Relaxed structures from a DFT study of these cases:
- a 2-atom Ni cluster on Ag(111)
- a single Ni adatom on Ag(111)
- a 3-atom Ni cluster on Ag(111)
- a 4-atom Ni cluster on Ag(111)
- a 5-atom Ni cluster on Ag(111)
- a 6-atom Ni cluster on Ag(111)

They can include metastable forms and reference structures, such as a clean host or a free molecule. Learned potentials proposed many of the starting structures, and made any amorphous part.

A slab (Ag64Ni6, net moment 3.6 μB), relaxed in RPBE with the first 32 atoms held:
70
Lattice="11.9102 0 0 5.9551 10.3145 0 0 0 26.4407" pbc="T T F"
Ag 1.488 0.859 2.066
Ag 4.466 0.859 2.066
Ag 7.444 0.859 2.066
Ag 10.421 0.859 2.066
Ag 2.978 3.438 2.066
Ag 5.955 3.438 2.066
Ag 8.933 3.438 2.066
Ag 11.911 3.438 2.066
Ag 4.466 6.017 2.066
Ag 7.444 6.017 2.066
Ag 10.421 6.017 2.066
Ag 13.399 6.017 2.066
Ag 5.955 8.595 2.066
Ag 8.933 8.595 2.066
Ag 11.911 8.595 2.066
Ag 14.887 8.595 2.066
Ag 2.978 1.719 4.497
Ag 5.955 1.719 4.497
Ag 8.933 1.719 4.497
Ag 11.911 1.719 4.497
Ag 4.466 4.298 4.497
Ag 7.444 4.298 4.497
Ag 10.421 4.298 4.497
Ag 13.399 4.298 4.497
Ag 5.955 6.877 4.497
Ag 8.933 6.877 4.497
Ag 11.911 6.877 4.497
Ag 14.887 6.877 4.497
Ag 7.444 9.455 4.497
Ag 10.421 9.455 4.497
Ag 13.399 9.455 4.497
Ag 16.377 9.455 4.497
Ag 4.434 2.56 6.838
Ag 7.477 2.56 6.838
Ag 5.955 5.195 6.838
Ag 2.968 0.005 6.905
Ag 5.955 0.012 6.9
Ag 8.943 0.005 6.905
Ag 1.488 2.567 6.905
Ag 10.422 2.567 6.905
Ag 11.91 5.15 6.887
Ag 2.988 5.151 6.9
Ag 8.922 5.151 6.9
Ag 4.476 7.742 6.905
Ag 7.435 7.742 6.906
Ag 10.415 7.739 6.887
Ag 13.405 7.739 6.887
Ag 0 0 6.988
Ag 5.955 3.438 9.026
Ag 4.472 0.794 9.331
Ag 7.439 0.794 9.331
Ag 11.91 3.43 9.307
Ag 2.924 3.475 9.331
Ag 8.987 3.476 9.331
Ag 4.407 6.045 9.331
Ag 7.503 6.045 9.331
Ag 10.441 6.028 9.292
Ag 13.38 6.028 9.292
Ag 8.925 8.6 9.307
Ag 11.91 8.573 9.292
Ag 14.895 8.6 9.307
Ag 1.527 0.882 9.439
Ag 10.383 0.882 9.439
Ag 5.955 8.551 9.439
Ni 5.956 2.026 11.269
Ni 4.733 4.144 11.269
Ni 7.178 4.144 11.269
Ni 3.615 2.087 11.456
Ni 8.296 2.087 11.456
Ni 5.955 6.14 11.457

A slab (Ag64Ni6, net moment 4.5 μB), relaxed in RPBE with the first 32 atoms held:
70
Lattice="11.9102 0 0 5.9551 10.3145 0 0 0 26.4407" pbc="T T F"
Ag 1.488 0.859 2.066
Ag 4.466 0.859 2.066
Ag 7.444 0.859 2.066
Ag 10.421 0.859 2.066
Ag 2.978 3.438 2.066
Ag 5.955 3.438 2.066
Ag 8.933 3.438 2.066
Ag 11.911 3.438 2.066
Ag 4.466 6.017 2.066
Ag 7.444 6.017 2.066
Ag 10.421 6.017 2.066
Ag 13.399 6.017 2.066
Ag 5.955 8.595 2.066
Ag 8.933 8.595 2.066
Ag 11.911 8.595 2.066
Ag 14.887 8.595 2.066
Ag 2.978 1.719 4.497
Ag 5.955 1.719 4.497
Ag 8.933 1.719 4.497
Ag 11.911 1.719 4.497
Ag 4.466 4.298 4.497
Ag 7.444 4.298 4.497
Ag 10.421 4.298 4.497
Ag 13.399 4.298 4.497
Ag 5.955 6.877 4.497
Ag 8.933 6.877 4.497
Ag 11.911 6.877 4.497
Ag 14.887 6.877 4.497
Ag 7.444 9.455 4.497
Ag 10.421 9.455 4.497
Ag 13.399 9.455 4.497
Ag 16.377 9.455 4.497
Ag 7.431 2.629 6.84
Ag 14.903 10.308 6.843
Ag 5.949 0.012 6.868
Ag 1.483 2.568 6.904
Ag 4.46 2.571 6.909
Ag 10.407 2.557 6.92
Ag 5.931 5.142 6.925
Ag 8.948 5.174 6.894
Ag 11.908 5.156 6.903
Ag 14.86 5.167 6.918
Ag 4.496 7.707 6.858
Ag 7.472 7.734 6.899
Ag 10.446 7.747 6.907
Ag 13.404 7.731 6.887
Ag 8.93 10.304 6.901
Ag 17.847 10.311 6.919
Ag 7.524 0.989 9.121
Ag 15.028 8.579 9.195
Ag 1.468 0.834 9.324
Ag 4.383 0.872 9.34
Ag 2.946 3.439 9.311
Ag 11.889 3.414 9.311
Ag 8.931 3.466 9.317
Ag 7.409 5.987 9.301
Ag 10.386 5.994 9.342
Ag 5.993 8.568 9.312
Ag 12.042 8.709 9.275
Ag 5.922 3.383 9.416
Ag 4.419 5.996 9.364
Ag 13.328 5.985 9.409
Ag 8.934 8.55 9.37
Ag 10.397 0.832 9.459
Ni 6.152 0.727 11.323
Ni 14.252 10.031 11.281
Ni 11.54 7.213 11.378
Ni 13.822 7.717 11.364
Ni 10.49 9.347 11.369
Ni 12.469 9.109 12.648
